Relaxed structures: Li2BaGeO4

In Li2BaGeO4, every Ge atom was replaced by Si or Sn. Each began in the structure of Li2BaGeO4, and the atoms and the lattice relaxed within its symmetry.

Li2BaGeO4 (I-42m), relaxed in PBEsol (VASP):
{"group": "I-42m", "cell": {"a": 5.377, "c": 7.083}, "sites": [["Ba", "2a", 0, 0, 0], ["Ge", "2b", 0, 0, 0.5], ["Li", "4d", 0, 0.5, 0.25], ["O", "8i", 0.1879, 0.1879, 0.3505]]}

Li2BaGeO4 (I-42m), relaxed in LDA (GPAW):
{"group": "I-42m", "cell": {"a": 5.354, "c": 7.019}, "sites": [["Ba", "2a", 0, 0, 0], ["Ge", "2b", 0, 0, 0.5], ["Li", "4d", 0, 0.5, 0.25], ["O", "8i", 0.1882, 0.1882, 0.3487]]}

Li2BaGeO4 (I-42m), relaxed in PBEsol+D3(BJ) (SIESTA):
{"group": "I-42m", "cell": {"a": 5.367, "c": 6.996}, "sites": [["Ba", "2a", 0, 0, 0], ["Ge", "2b", 0, 0, 0.5], ["Li", "4d", 0, 0.5, 0.25], ["O", "8i", 0.1893, 0.1893, 0.3462]]}

Li2BaSiO4 (I-42m), relaxed in PBEsol (VASP):
{"group": "I-42m", "cell": {"a": 5.285, "c": 6.975}, "sites": [["Ba", "2a", 0, 0, 0], ["Li", "4d", 0, 0.5, 0.25], ["O", "8i", 0.1786, 0.1786, 0.3593], ["Si", "2b", 0, 0, 0.5]]}

Li2BaSiO4 (I-42m), relaxed in HSE06 (VASP):
{"group": "I-42m", "cell": {"a": 5.29, "c": 7.041}, "sites": [["Ba", "2a", 0, 0, 0], ["Li", "4d", 0, 0.5, 0.25], ["O", "8i", 0.177, 0.177, 0.3614], ["Si", "2b", 0, 0, 0.5]]}

Li2BaSnO4 (I-42m), relaxed in PBEsol (VASP):
{"group": "I-42m", "cell": {"a": 5.523, "c": 7.231}, "sites": [["Ba", "2a", 0, 0, 0], ["Li", "4d", 0, 0.5, 0.25], ["O", "8i", 0.2031, 0.2031, 0.3369], ["Sn", "2b", 0, 0, 0.5]]}

Li2BaSnO4 (I-42m), relaxed in LDA (GPAW):
{"group": "I-42m", "cell": {"a": 5.481, "c": 7.148}, "sites": [["Ba", "2a", 0, 0, 0], ["Li", "4d", 0, 0.5, 0.25], ["O", "8i", 0.2015, 0.2015, 0.3362], ["Sn", "2b", 0, 0, 0.5]]}

Li2BaSnO4 (I-42m), relaxed in PBEsol+D3(BJ) (SIESTA):
{"group": "I-42m", "cell": {"a": 5.51, "c": 7.127}, "sites": [["Ba", "2a", 0, 0, 0], ["Li", "4d", 0, 0.5, 0.25], ["O", "8i", 0.2044, 0.2044, 0.3312], ["Sn", "2b", 0, 0, 0.5]]}

Li2BaSiO4 (I-42m), held on the lattice of Li2BaGeO4, relaxed in PBEsol (VASP):
{"group": "I-42m", "cell": {"a": 5.377, "c": 7.083}, "sites": [["Ba", "2a", 0, 0, 0], ["Li", "4d", 0, 0.5, 0.25], ["O", "8i", 0.177, 0.177, 0.3616], ["Si", "2b", 0, 0, 0.5]]}

Li2BaSiO4 (I-42m), held on the lattice of Li2BaGeO4, relaxed in r2SCAN (VASP):
{"group": "I-42m", "cell": {"a": 5.386, "c": 7.16}, "sites": [["Ba", "2a", 0, 0, 0], ["Li", "4d", 0, 0.5, 0.25], ["O", "8i", 0.1754, 0.1754, 0.3632], ["Si", "2b", 0, 0, 0.5]]}

Li2BaSiO4 (I-42m), held on the lattice of Li2BaGeO4, relaxed in HSE06 (VASP):
{"group": "I-42m", "cell": {"a": 5.38, "c": 7.161}, "sites": [["Ba", "2a", 0, 0, 0], ["Li", "4d", 0, 0.5, 0.25], ["O", "8i", 0.1755, 0.1755, 0.3639], ["Si", "2b", 0, 0, 0.5]]}
